Relaxed point defects in In6MoO12 (R-3)

Each is one defect in a periodic cell, named by the atoms that it adds and removes. Nearby atoms may have rearranged, and its site needn't be the most stable one. Unless it was free, the lattice is the bulk crystal's, which may come from another functional.

O in place of one Mo atom (In24Mo3O49, charge -5, atomic moments summing to 0.9 μB), loosely relaxed in r2SCAN:
76
Lattice="-4.754 -8.2342 0 4.754 -8.2342 0 0 -5.4895 11.9346" pbc="T T T"
In 0.77 -13.089 0.053
In -2.326 -10.582 0.117
In 1.542 -9.155 0.104
O -1.173 -12.456 0.624
O 1.879 -11.212 0.584
O -0.704 -9.247 0.604
O 2.673 -7.635 1.102
O -3.421 -6.94 1.143
O 0.554 -2.113 1.1
O 0.338 -16.176 1.222
O -0.791 -6.865 1.919
O -0.909 -4.207 1.949
O 1.54 -5.366 1.967
O 0.81 -12.843 2.444
O -1.906 -10.733 2.602
O 1.169 -9.433 2.559
In 2.151 -11.287 2.742
In -1.325 -12.688 2.762
In -0.801 -8.916 2.758
Mo -0.011 -5.474 2.933
In -3.878 -10.261 3.135
In 2.549 -7.954 3.136
In 1.355 -14.671 3.276
O -0.871 -14.618 3.583
O 3.605 -9.91 3.551
O -2.713 -8.37 3.581
O 0.694 -6.962 4.034
O -1.64 -5.404 4.106
O 0.813 -4.143 4.085
O -1.023 -12.256 4.921
O 1.566 -11.206 4.88
O -0.6 -9.478 4.926
O -3.892 -10.019 5.395
O 2.77 -8.089 5.402
O 1.103 -14.857 5.464
In 3.414 -10.027 5.746
In -0.89 -14.381 5.78
In -2.512 -8.53 5.786
Mo 0.007 -10.968 5.946
In -3.402 -11.931 6.134
In 0.871 -7.55 6.119
In 2.545 -13.468 6.169
O -2.816 -13.884 6.481
O 3.894 -11.931 6.489
O -1.109 -7.132 6.498
O 0.605 -12.506 6.962
O -1.617 -10.746 6.983
O 0.994 -9.733 6.995
O -0.84 -17.824 7.801
O 1.604 -16.487 7.815
O -0.793 -15.053 7.818
O -3.604 -12.084 8.348
O 0.857 -7.344 8.345
O 2.772 -13.56 8.356
In -2.557 -14.024 8.773
In 3.909 -11.644 8.776
In -1.36 -7.284 8.787
Mo -0.009 -16.453 8.935
In 0.852 -12.995 9.107
In -2.171 -10.715 9.156
In 1.329 -9.262 9.157
O -1.141 -12.551 9.325
O 1.946 -11.2 9.32
O -0.792 -9.229 9.384
O 0.912 -17.75 9.911
O 0.665 -15.048 9.928
O -1.551 -16.608 9.952
O -0.516 -19.887 10.83
O 3.282 -15.199 10.82
O -2.717 -14.27 10.821
O 0.774 -12.726 11.252
O 1.132 -9.5 11.29
O -1.976 -10.843 11.372
In -1.375 -12.859 11.676
In 2.331 -11.354 11.767
In -0.829 -8.78 11.769

O in place of one In atom (In23Mo4O49, charge +1, atomic moments summing to 1.7 μB), loosely relaxed in r2SCAN:
76
Lattice="-4.754 -8.2342 0 4.754 -8.2342 0 0 -5.4895 11.9346" pbc="T T T"
Mo 4.715 -8.262 0.02
In -2.222 -10.633 0.177
In 1.311 -9.166 0.23
In 0.889 -13.077 0.265
O -1.132 -12.564 0.511
O 1.989 -11.105 0.461
O -0.844 -9.165 0.578
O -3.714 -6.924 1.005
O -4.103 -9.676 1.089
O 3.19 -8.035 1.053
O 1.548 -5.568 1.888
O -0.741 -4.057 1.888
O -0.984 -6.8 1.955
O 0.859 -12.713 2.402
O -1.992 -10.795 2.447
O 1.179 -9.264 2.424
In 2.248 -11.221 2.709
In -1.309 -12.732 2.788
In -0.845 -8.891 2.853
Mo 0.034 -5.481 2.95
In 1.347 -14.691 3.121
In -3.875 -10.246 3.214
O -0.774 -14.638 3.345
In 2.622 -7.927 3.26
O 3.635 -9.885 3.513
O -2.763 -8.363 3.669
O 0.617 -6.863 4.027
O -1.78 -5.381 4.078
O 0.8 -4.159 4.063
O 1.567 -11.166 4.825
O -1.055 -12.052 4.886
O -0.485 -9.351 4.951
O 2.614 -8.174 5.35
O -3.94 -10.046 5.432
O 0.872 -14.92 5.799
In 3.399 -9.985 5.771
Mo 0.099 -11.103 5.904
In -2.395 -8.769 5.864
In 2.623 -13.46 6.15
In -3.358 -11.943 6.15
In 0.745 -7.738 6.067
O -0.372 -14.716 6.282
O -1.237 -7.145 6.507
O -2.945 -13.962 6.554
O 3.889 -11.864 6.566
O 0.732 -12.387 7.039
O -1.658 -10.705 6.961
O 0.966 -9.731 7.051
O -0.438 -14.803 7.63
O -0.876 -17.667 7.874
O 1.628 -16.687 7.966
O 0.793 -7.277 8.314
O 2.775 -13.574 8.391
O -3.568 -12.136 8.397
In -1.333 -7.272 8.742
In 3.934 -11.748 8.767
In -2.524 -14.127 8.856
Mo 0.121 -16.643 9.05
In -2.05 -10.813 9.072
In 1.368 -9.185 9.084
In 0.921 -13.012 9.187
O -1.093 -12.708 9.473
O 2.059 -11.118 9.498
O -0.829 -9.184 9.49
O -1.622 -16.071 9.773
O 0.872 -15.151 9.949
O 0.57 -17.999 10.094
O -0.898 -6.782 10.844
O -3.115 -13.93 10.913
O 4.133 -12.257 10.877
O -1.991 -10.812 11.296
O 1.176 -9.27 11.325
O 0.868 -12.749 11.398
In 2.25 -11.221 11.709
In -0.854 -8.946 11.707
In -1.431 -12.756 11.793

O in place of one In atom (In23Mo4O49, charge -1), loosely relaxed in r2SCAN:
76
Lattice="-4.754 -8.2342 0 4.754 -8.2342 0 0 -5.4895 11.9346" pbc="T T T"
In 0.858 -13.016 0.125
In -2.178 -10.741 0.239
In 1.388 -9.201 0.223
O -1.133 -12.664 0.618
O 2.005 -11.164 0.57
O -0.86 -9.17 0.558
O 0.962 -15.145 1.003
O -4.055 -9.66 1.063
O 3.137 -7.999 1.068
O -0.601 -4.123 1.855
O -1.023 -6.796 1.96
O 1.783 -5.786 2.143
O 0.872 -12.815 2.406
O -1.961 -10.831 2.449
O 1.154 -9.362 2.428
In 2.252 -11.32 2.803
In -1.239 -12.76 2.859
In -0.813 -8.916 2.857
In 1.684 -14.688 2.988
Mo 0.077 -5.442 3.047
In 2.616 -7.989 3.133
In -3.838 -10.224 3.181
O 3.662 -9.943 3.475
O -2.733 -8.405 3.575
O -0.547 -14.759 3.699
O -1.661 -5.135 4.04
O 0.891 -4.128 4.037
O 0.39 -6.886 4.085
O -1.026 -12.014 4.838
O 1.547 -11.131 4.888
O -0.563 -9.332 4.992
O -0.307 -14.74 5.185
O 2.462 -8.252 5.18
O 1.112 -14.844 5.329
O -3.916 -10.042 5.413
In 3.4 -9.955 5.752
In -2.451 -8.653 5.858
Mo 0.023 -11.026 5.974
In 2.529 -13.383 6.184
In -3.389 -11.965 6.178
In 0.791 -7.578 6.17
O -2.985 -13.927 6.491
O 3.859 -11.839 6.544
O -1.246 -7.06 6.54
O -1.663 -10.745 7.003
O 0.681 -12.398 7.053
O 0.886 -9.679 7.091
O -0.972 -17.699 7.868
O 1.617 -16.669 7.962
O -0.655 -15 7.972
O 2.764 -13.517 8.438
O -3.626 -12.069 8.4
O 0.834 -7.298 8.458
In -2.548 -13.951 8.561
In 3.925 -11.547 8.789
In -1.367 -7.237 8.782
Mo -0.051 -16.375 8.914
In -2.261 -10.639 9.128
In 0.876 -13.002 9.189
In 1.349 -9.202 9.178
O -1.143 -12.635 9.484
O -0.85 -9.157 9.536
O 2.011 -11.127 9.562
O 0.592 -18.068 9.985
O -1.571 -16.369 10.079
O 0.973 -15.177 10.056
O -3.185 -13.883 10.795
O 4.07 -12.31 10.88
O -0.959 -6.813 10.93
O 0.837 -12.766 11.421
O -1.971 -10.828 11.367
O 1.156 -9.377 11.452
In -1.341 -12.755 11.743
In -0.857 -8.953 11.73
In 2.255 -11.325 11.827
Mo -4.678 -13.739 11.855

O in place of one In atom (In23Mo4O49, charge -3), loosely relaxed in r2SCAN:
76
Lattice="-4.754 -8.2342 0 4.754 -8.2342 0 0 -5.4895 11.9346" pbc="T T T"
Mo 4.729 -8.254 0.055
In 0.877 -13.03 0.203
In -2.211 -10.666 0.154
In 1.343 -9.224 0.195
O -1.135 -12.636 0.541
O 1.991 -11.141 0.563
O -0.796 -9.196 0.561
O 0.988 -15.207 1.007
O 3.176 -8.133 1.042
O -4.079 -9.723 1.053
O 1.526 -5.609 1.812
O -0.902 -6.83 1.9
O -0.681 -4.002 1.899
O 0.878 -12.8 2.405
O -1.952 -10.802 2.37
O 1.173 -9.319 2.453
In -1.466 -12.782 2.806
In 2.242 -11.3 2.834
In -0.834 -8.972 2.847
Mo -0.022 -5.534 2.938
O -0.869 -14.686 3.183
In -3.857 -10.313 3.166
In 1.22 -14.689 3.28
In 2.573 -7.973 3.309
O 3.669 -9.883 3.48
O -2.77 -8.405 3.458
O 1.045 -4.129 3.929
O 0.688 -6.846 4.033
O -1.544 -5.24 4.004
O -0.729 -11.874 4.638
O 1.731 -11.171 4.955
O -0.55 -9.261 4.994
O 1.229 -14.829 5.374
O -3.864 -10.019 5.415
O 2.658 -8.21 5.369
In 3.418 -10.039 5.747
In -2.532 -8.437 5.745
O -2.009 -13.472 5.902
Mo 0.014 -11.066 6.015
In 2.537 -13.443 6.14
In -3.394 -11.963 6.09
In 0.79 -7.764 6.128
O 3.95 -11.952 6.518
O -1.129 -7.087 6.614
O -3.084 -14.129 6.698
O -1.539 -10.799 7.011
O 0.704 -12.409 7.063
O 1.017 -9.717 7.081
O -0.86 -17.81 7.867
O 1.637 -16.714 7.924
O -0.644 -15.021 8.069
O 2.78 -13.535 8.421
O -3.57 -12.097 8.356
O 0.816 -7.347 8.525
In -2.562 -14.035 8.79
In 3.942 -11.683 8.754
In -1.379 -7.273 8.799
Mo -0.019 -16.478 8.881
In 0.872 -13.099 9.167
In -2.253 -10.681 9.157
In 1.316 -9.241 9.164
O -1.119 -12.612 9.486
O 2.035 -11.155 9.514
O -0.868 -9.214 9.53
O 0.672 -18.042 10.032
O 1.089 -15.199 10.011
O -1.531 -16.443 10.051
O 4.125 -12.342 10.84
O -3.036 -14.003 10.904
O -0.861 -6.845 10.88
O 0.873 -12.792 11.383
O -1.954 -10.837 11.421
O 1.141 -9.338 11.377
In -1.379 -12.797 11.73
In 2.229 -11.245 11.708
In -0.86 -8.936 11.756

O in place of one In atom (In23Mo4O49, charge +2, atomic moments summing to 2.6 μB), loosely relaxed in r2SCAN:
76
Lattice="-4.754 -8.2342 0 4.754 -8.2342 0 0 -5.4895 11.9346" pbc="T T T"
Mo 4.714 -8.275 0.009
In -2.23 -10.644 0.209
In 1.31 -9.187 0.208
In 0.886 -13.093 0.26
O -1.139 -12.582 0.522
O 2 -11.131 0.475
O -0.855 -9.172 0.572
O 0.996 -15.161 1.014
O 3.15 -8.06 1.04
O -4.122 -9.669 1.113
O 1.545 -5.608 1.922
O -0.721 -4.074 1.895
O -1.034 -6.802 1.97
O 0.845 -12.76 2.412
O 1.145 -9.321 2.416
O -2.013 -10.818 2.482
In -1.341 -12.793 2.743
In 2.227 -11.24 2.701
In -0.858 -8.897 2.841
Mo -0.008 -5.473 2.982
In 1.371 -14.72 3.104
In -3.898 -10.242 3.231
In 2.565 -7.94 3.176
O -0.778 -14.702 3.406
O 3.596 -9.902 3.559
O -2.754 -8.377 3.697
O 0.618 -6.947 3.994
O -1.747 -5.407 4.094
O 0.78 -4.206 4.111
O -1.038 -12.162 4.832
O 1.553 -11.233 4.813
O -0.488 -9.405 4.973
O -3.95 -10.048 5.442
O 2.671 -8.087 5.354
O 0.892 -14.869 5.801
Mo 0.018 -11.138 5.797
In 3.341 -9.992 5.801
In -2.419 -8.746 5.885
In 0.742 -7.648 6.048
In 2.597 -13.433 6.164
In -3.431 -11.923 6.195
O -0.361 -14.674 6.295
O -1.237 -7.129 6.491
O -2.927 -13.929 6.561
O 3.875 -11.861 6.591
O 1.3 -9.618 6.905
O -1.603 -10.673 6.952
O 0.693 -12.27 7.067
O -0.405 -14.752 7.649
O -0.795 -17.632 7.842
O 1.67 -16.67 7.987
O 0.79 -7.237 8.299
O 2.756 -13.564 8.385
O -3.562 -12.102 8.403
In -1.336 -7.266 8.743
In 3.931 -11.748 8.789
In -2.526 -14.106 8.871
Mo 0.133 -16.635 9.065
In -2.027 -10.798 9.071
In 1.413 -9.151 9.051
In 0.912 -12.99 9.186
O -0.764 -9.197 9.445
O -1.103 -12.705 9.484
O 2.059 -11.088 9.486
O -1.612 -16.063 9.761
O 0.894 -15.145 9.956
O 0.564 -17.998 10.104
O -0.908 -6.799 10.844
O -3.138 -13.929 10.922
O 4.112 -12.266 10.886
O -1.986 -10.813 11.289
O 1.184 -9.259 11.329
O 0.856 -12.752 11.389
In 2.223 -11.221 11.715
In -0.846 -8.957 11.689
In -1.402 -12.75 11.792

O in place of one In atom (In23Mo4O49, charge -2, atomic moments summing to 0.8 μB), loosely relaxed in r2SCAN:
76
Lattice="-4.754 -8.2342 0 4.754 -8.2342 0 0 -5.4895 11.9346" pbc="T T T"
In -2.214 -10.626 0.144
Mo 4.706 -8.251 0.093
In 0.879 -13.021 0.158
In 1.337 -9.225 0.212
O -1.124 -12.613 0.517
O 2.003 -11.141 0.558
O -0.786 -9.174 0.596
O 0.991 -15.19 0.998
O -4.109 -9.708 1.075
O 3.158 -8.123 1.069
O 1.529 -5.582 1.829
O -0.906 -6.794 1.922
O -0.615 -3.943 1.952
O 0.887 -12.8 2.387
O -1.976 -10.803 2.352
O 1.171 -9.333 2.48
In -1.428 -12.771 2.758
In 2.249 -11.306 2.84
In -0.845 -9 2.856
Mo -0.006 -5.538 2.951
O -0.884 -14.679 3.204
In -3.87 -10.357 3.178
In 1.207 -14.69 3.259
In 2.574 -7.976 3.328
O 3.66 -9.883 3.511
O -2.775 -8.398 3.453
O 0.678 -6.862 4.047
O -1.52 -5.193 4.017
O 1.138 -4.161 4.032
O -0.72 -11.918 4.626
O 1.713 -11.159 4.978
O -0.604 -9.296 5.011
O 1.217 -14.786 5.366
O -3.883 -9.992 5.416
O 2.629 -8.21 5.409
In -2.561 -8.408 5.722
O -1.931 -13.73 5.804
In 3.429 -10.024 5.757
Mo 0.023 -11.099 5.997
In -3.404 -11.908 6.136
In 0.744 -7.836 6.116
In 2.541 -13.424 6.155
O -3.053 -14.081 6.502
O 3.947 -11.928 6.547
O -1.129 -7.071 6.597
O -1.608 -10.92 6.987
O 0.66 -12.447 7.069
O 0.922 -9.756 7.111
O -0.883 -17.787 7.866
O 1.614 -16.663 7.902
O -0.725 -15.024 8.001
O 2.798 -13.518 8.428
O -3.553 -12.197 8.356
O 0.872 -7.32 8.419
Mo -0.026 -16.43 8.84
In 3.98 -11.629 8.794
In -1.364 -7.251 8.789
In -2.545 -14.058 8.882
In -2.224 -10.708 9.139
In 0.91 -13.054 9.189
In 1.336 -9.217 9.161
O -1.098 -12.625 9.505
O 2.039 -11.138 9.52
O -0.862 -9.189 9.5
O 0.656 -18.125 9.956
O -1.529 -16.424 10.044
O 1.043 -15.205 10.006
O 4.115 -12.355 10.858
O -0.849 -6.835 10.871
O -3.009 -14.033 10.956
O 0.887 -12.789 11.4
O -1.931 -10.821 11.41
O 1.145 -9.317 11.372
In 2.226 -11.225 11.716
In -1.371 -12.785 11.751
In -0.846 -8.921 11.763

Mo in place of one O atom (In24Mo5O47, charge +2), loosely relaxed in r2SCAN:
76
Lattice="-4.754 -8.2342 0 4.754 -8.2342 0 0 -5.4895 11.9346" pbc="T T T"
In 0.949 -12.896 0.17
In -2.157 -10.751 0.248
In 1.335 -9.225 0.282
O -1.117 -12.739 0.497
O 2.067 -11.139 0.63
O -0.831 -9.187 0.569
O -4.096 -9.703 0.987
O 3.179 -8.088 0.975
O 0.734 -15.132 1.061
Mo -1.071 -14.536 1.613
O -1.132 -6.778 1.945
O 1.593 -5.855 1.922
O -0.548 -3.999 1.89
O 0.713 -12.884 2.403
O -2 -10.756 2.417
O 1.162 -9.393 2.485
In -0.826 -8.891 2.811
In 2.226 -11.379 2.881
Mo 0.085 -5.492 2.884
In 1.641 -14.664 3.113
In -3.922 -10.256 3.138
In -1.474 -12.545 3.274
In 2.517 -7.994 3.382
O -2.765 -8.417 3.524
O 3.603 -9.927 3.601
O 0.537 -7.023 4.04
O -1.645 -5.095 3.984
O 1.073 -4.242 3.983
O 1.53 -11.124 4.937
O -0.724 -9.647 4.894
O -1.106 -12.327 5.242
O 1.079 -14.804 5.277
O -3.86 -10.078 5.399
O 2.858 -7.998 5.516
In -2.589 -8.498 5.725
In 3.469 -9.991 5.805
In -0.779 -14.341 6.019
In 2.526 -13.408 6.078
Mo 0.048 -10.85 6.099
In -3.32 -11.947 6.152
In 0.867 -7.442 6.163
O -1.171 -7.137 6.442
O 3.931 -11.923 6.491
O -2.793 -13.905 6.568
O 0.684 -12.457 7
O 1.001 -9.559 7.031
O -1.506 -10.688 7.153
O 1.532 -16.574 7.843
O -0.93 -17.738 7.91
O -0.607 -14.868 8.058
O 2.732 -13.612 8.358
O -3.593 -12.059 8.377
O 0.812 -7.241 8.429
In -1.389 -7.325 8.642
In -2.537 -13.973 8.745
In 3.884 -11.721 8.652
Mo 0.036 -16.514 9.025
In 0.808 -13.159 9.069
In 1.379 -9.135 9.139
In -2.181 -10.723 9.194
O 1.958 -11.144 9.344
O -1.136 -12.593 9.532
O -0.846 -9.161 9.52
O 0.685 -17.989 10.012
O -1.592 -16.337 10.044
O 0.983 -15.299 10.106
O 4.098 -12.402 10.744
O -0.966 -6.879 10.811
O -3.08 -13.863 10.877
O 0.859 -12.86 11.313
In 2.14 -11.253 11.428
O -1.959 -10.828 11.418
O 1.174 -9.351 11.367
In -1.272 -12.76 11.744
In -0.831 -8.978 11.743
Mo 0.031 -5.661 11.678

Mo in place of one O atom (In24Mo5O47, charge +4), relaxed in r2SCAN:
76
Lattice="-4.754 -8.2342 0 4.754 -8.2342 0 0 -5.4895 11.9346" pbc="T T T"
Mo -0.012 -16.454 0.075
In 1.423 -9.179 0.113
In -2.199 -10.623 0.205
In 0.862 -13.044 0.251
O -1.143 -12.629 0.505
O 1.885 -11.175 0.522
O -0.72 -9.205 0.545
O 3.084 -7.737 0.87
O 0.864 -15.168 1.08
O 0.478 -1.464 1.083
O -0.918 -6.705 1.832
O -0.736 -3.949 1.949
O 1.634 -5.612 2.018
O 1.226 -9.284 2.342
O -1.987 -10.768 2.405
O 0.848 -12.805 2.49
In 2.122 -11.169 2.746
In -0.765 -8.836 2.743
In -1.359 -12.716 2.817
Mo -0.101 -5.385 2.925
In 2.522 -7.79 3.015
In 1.334 -14.707 3.239
In -3.853 -10.211 3.166
O 3.607 -9.756 3.487
O -2.659 -8.376 3.519
O -0.865 -14.652 3.68
O 0.667 -7.077 3.867
O -1.53 -5.459 4.103
O 0.886 -4.261 4.076
O 1.582 -11.213 4.905
O -1.137 -12.187 4.965
O -0.468 -9.38 4.978
O -3.829 -10.086 5.34
O 1.193 -14.907 5.434
In 3.514 -10.201 5.566
In -0.679 -14.114 5.832
In -2.515 -8.551 5.763
O 2.584 -8.295 5.832
In 0.652 -7.366 5.864
Mo 0.05 -10.865 5.998
In -3.218 -11.999 6.074
In 2.519 -13.459 6.209
O 3.964 -12.008 6.473
O -2.66 -14.096 6.734
O -1.178 -7.149 6.65
O 0.545 -12.652 6.977
O -1.584 -10.717 6.985
O 0.922 -10.041 7.299
O -0.868 -17.719 7.652
Mo -1.824 -16.008 7.652
O 1.681 -16.689 7.916
O -3.598 -11.907 8.219
O 2.765 -13.503 8.421
O 1.007 -7.353 8.384
In 3.898 -11.598 8.66
In -1.353 -7.19 8.835
Mo 0.245 -16.565 9.04
In -3.072 -13.703 9.122
In 0.858 -12.908 9.121
In -2.107 -10.722 9.092
In 1.211 -9.305 9.348
O -1.216 -12.695 9.448
O -0.887 -9.122 9.529
O -1.637 -16.201 9.642
O 2.134 -11.135 9.65
O 0.896 -15.109 9.899
O 0.358 -18.134 9.968
O -0.087 -20.948 10.476
O 3.605 -15.067 10.97
O -2.972 -14.253 11.128
O 0.821 -12.761 11.3
O -2.049 -10.84 11.315
O 1.107 -9.287 11.477
In -1.316 -12.795 11.71
In -0.933 -8.879 11.764
In 2.108 -11.237 11.881

Mo in place of one O atom (In24Mo5O47, charge -2), loosely relaxed in r2SCAN:
76
Lattice="-4.754 -8.2342 0 4.754 -8.2342 0 0 -5.4895 11.9346" pbc="T T T"
In 0.884 -13.074 0.11
In -2.186 -10.673 0.234
In 1.341 -9.257 0.228
O 2.004 -11.217 0.506
O -1.09 -12.564 0.617
O -0.832 -9.158 0.575
O 0.872 -15.117 0.965
O 3.133 -8.212 1.031
O -3.995 -9.608 1.114
O -0.718 -4.141 1.85
O -1.158 -6.798 1.919
O 1.683 -5.688 2.066
O 0.886 -12.8 2.394
O 1.104 -9.423 2.427
O -1.961 -10.758 2.503
In 2.229 -11.289 2.742
In -1.253 -12.713 2.793
In -0.853 -8.839 2.885
In 1.477 -14.714 2.974
In 2.527 -7.972 3.035
Mo -0.04 -5.472 3.026
In -3.871 -10.203 3.201
O -0.748 -14.734 3.459
O 3.61 -9.931 3.52
O -2.807 -8.337 3.681
O 0.487 -7.067 3.872
O 0.753 -4.121 3.995
O -1.693 -5.374 4.095
O 1.445 -11.207 4.798
O -1.128 -12.286 4.898
O -0.636 -9.381 5.019
O 2.548 -8.156 5.204
O -3.931 -10.041 5.416
In -1.263 -14.432 5.497
In 3.373 -9.958 5.78
In -2.6 -8.542 5.91
O 0.993 -14.867 6.003
Mo 0.041 -11.019 6.013
In -3.415 -11.956 6.126
In 0.662 -7.723 6.075
In 2.618 -13.449 6.231
O 1.506 -5.756 6.188
O 3.867 -11.833 6.508
O -1.23 -7.118 6.573
O -1.596 -10.88 6.97
O 0.991 -9.719 7.037
O 0.745 -12.37 7.109
O -1.027 -17.675 7.84
Mo -0.072 -14.393 7.76
O 1.74 -16.925 8.048
O -3.528 -12.173 8.314
O 0.727 -7.344 8.361
O 2.983 -13.462 8.461
In -2.607 -14.096 8.586
In 4.054 -11.464 8.808
In -1.426 -7.302 8.814
Mo -0.046 -16.304 8.888
In -2.268 -10.629 9.066
In 1.433 -9.124 9.174
O -0.882 -12.828 9.415
In 1.237 -12.879 9.492
O -0.748 -9.261 9.51
O 2.132 -11.004 9.634
O 0.541 -18.32 9.995
O 1.247 -15.121 10.049
O -1.655 -16.195 10.083
O -3.172 -13.783 10.78
O 3.92 -12.405 10.912
O -0.775 -6.934 10.895
O -1.936 -10.89 11.278
O 1.168 -9.339 11.503
O 0.876 -12.706 11.586
In -1.331 -12.8 11.667
In -0.858 -9.043 11.686
Mo 0.029 -5.537 11.836
In 2.252 -11.196 11.892

Mo in place of one O atom (In24Mo5O47, charge +3, atomic moments summing to 0.9 μB), loosely relaxed in r2SCAN:
76
Lattice="-4.754 -8.2342 0 4.754 -8.2342 0 0 -5.4895 11.9346" pbc="T T T"
In 0.929 -12.905 0.153
In -2.168 -10.742 0.23
In 1.341 -9.229 0.282
O -1.165 -12.821 0.504
O -0.836 -9.187 0.564
O 2.052 -11.158 0.654
O -4.137 -9.68 0.997
O 3.167 -8.052 1.023
O 0.738 -15.159 1.12
Mo -1.023 -14.529 1.657
O 1.616 -5.845 1.843
O -1.092 -6.782 1.949
O -0.519 -4.035 1.863
O 0.692 -12.931 2.399
O -2.021 -10.767 2.389
O 1.159 -9.397 2.485
In -0.828 -8.906 2.803
In 2.215 -11.39 2.884
Mo 0.122 -5.48 2.886
In 1.719 -14.663 3.122
In -3.923 -10.237 3.144
In -1.462 -12.521 3.282
In 2.518 -8.022 3.379
O -2.754 -8.423 3.523
O 3.598 -9.946 3.598
O 0.557 -6.988 4.031
O -1.61 -5.069 3.964
O 1.075 -4.257 3.98
O 1.519 -11.149 4.924
O -0.719 -9.654 4.885
O -1.121 -12.328 5.247
O 1.094 -14.791 5.258
O -3.855 -10.085 5.391
O 2.862 -7.996 5.5
In -2.58 -8.505 5.726
In 3.471 -9.992 5.81
In -0.771 -14.34 6.012
In 2.533 -13.4 6.08
Mo 0.052 -10.848 6.105
In -3.313 -11.944 6.173
In 0.873 -7.434 6.167
O -1.168 -7.132 6.43
O 3.937 -11.92 6.495
O -2.785 -13.905 6.57
O 0.681 -12.455 6.997
O 1.014 -9.552 7.014
O -1.501 -10.685 7.153
O 1.532 -16.574 7.843
O -0.93 -17.734 7.914
O -0.598 -14.869 8.053
O 2.734 -13.608 8.362
O -3.595 -12.066 8.393
O 0.805 -7.232 8.431
In -1.389 -7.321 8.635
In -2.53 -13.978 8.743
In 3.884 -11.721 8.665
Mo 0.038 -16.51 9.015
In 0.807 -13.164 9.064
In 1.38 -9.124 9.123
In -2.182 -10.727 9.196
O 1.948 -11.136 9.326
O -1.134 -12.603 9.546
O -0.855 -9.157 9.52
O 0.67 -17.995 10.016
O -1.601 -16.327 10.043
O 0.976 -15.308 10.118
O 4.051 -12.381 10.802
O -0.994 -6.861 10.822
O -3.105 -13.838 10.886
O 0.88 -12.861 11.318
In 2.089 -11.224 11.405
O -1.973 -10.837 11.423
O 1.158 -9.319 11.357
In -1.254 -12.753 11.748
In -0.853 -8.982 11.729
Mo 0.026 -5.66 11.679

Mo in place of one O atom (In24Mo5O47, charge +1, atomic moments summing to 0.9 μB), loosely relaxed in r2SCAN:
76
Lattice="-4.754 -8.2342 0 4.754 -8.2342 0 0 -5.4895 11.9346" pbc="T T T"
In 0.958 -12.913 0.174
In -2.175 -10.746 0.241
In 1.368 -9.227 0.266
O -1.106 -12.718 0.511
O 2.057 -11.147 0.64
O -0.8 -9.205 0.564
O 0.634 -1.666 0.924
O 3.17 -8.071 0.996
O 0.721 -15.14 1.055
Mo -1.099 -14.527 1.613
O 1.584 -5.849 1.925
O -0.601 -4.046 1.906
O -1.135 -6.806 1.956
O 0.726 -12.884 2.419
O -1.975 -10.749 2.431
O 1.178 -9.392 2.492
In -0.813 -8.896 2.804
In 2.223 -11.383 2.879
Mo 0.081 -5.5 2.891
In 1.627 -14.674 3.112
In -3.922 -10.245 3.092
In -1.471 -12.544 3.273
In 2.532 -7.994 3.384
O -2.767 -8.423 3.521
O 3.608 -9.939 3.607
O 0.543 -7.037 4.049
O -1.652 -5.122 4.003
O 1.07 -4.239 3.977
O 1.525 -11.121 4.934
O -0.723 -9.645 4.893
O 1.067 -14.814 5.282
O -1.125 -12.322 5.252
O -3.853 -10.082 5.389
O 2.862 -8.004 5.523
In -2.58 -8.507 5.728
In 3.484 -9.995 5.804
In -0.79 -14.345 6.024
In 2.526 -13.424 6.08
In -3.316 -11.947 6.147
Mo 0.052 -10.848 6.103
In 0.865 -7.445 6.169
O 3.935 -11.933 6.483
O -1.17 -7.146 6.456
O -2.803 -13.908 6.574
O 0.675 -12.454 6.988
O 1.011 -9.55 7.024
O -1.495 -10.658 7.16
O 1.525 -16.553 7.835
O -0.914 -17.753 7.904
O -0.624 -14.861 8.057
O 2.716 -13.609 8.329
O -3.573 -12.041 8.366
O 0.806 -7.232 8.442
In 3.885 -11.732 8.649
In -1.396 -7.302 8.684
In -2.544 -13.964 8.773
Mo 0.036 -16.517 9.024
In 0.802 -13.158 9.066
In 1.36 -9.14 9.14
In -2.165 -10.713 9.214
O 1.924 -11.152 9.289
O -1.129 -12.577 9.528
O -0.849 -9.139 9.534
O 0.716 -17.956 10.017
O -1.599 -16.35 10.026
O 0.953 -15.274 10.089
O 4.078 -12.304 10.708
O 3.679 -15.065 10.839
O -3.025 -13.864 10.918
O 0.871 -12.859 11.31
O 1.186 -9.405 11.337
In 2.182 -11.266 11.378
O -1.932 -10.812 11.433
Mo 0.04 -5.626 11.683
In -1.254 -12.758 11.751
In -0.789 -8.895 11.778
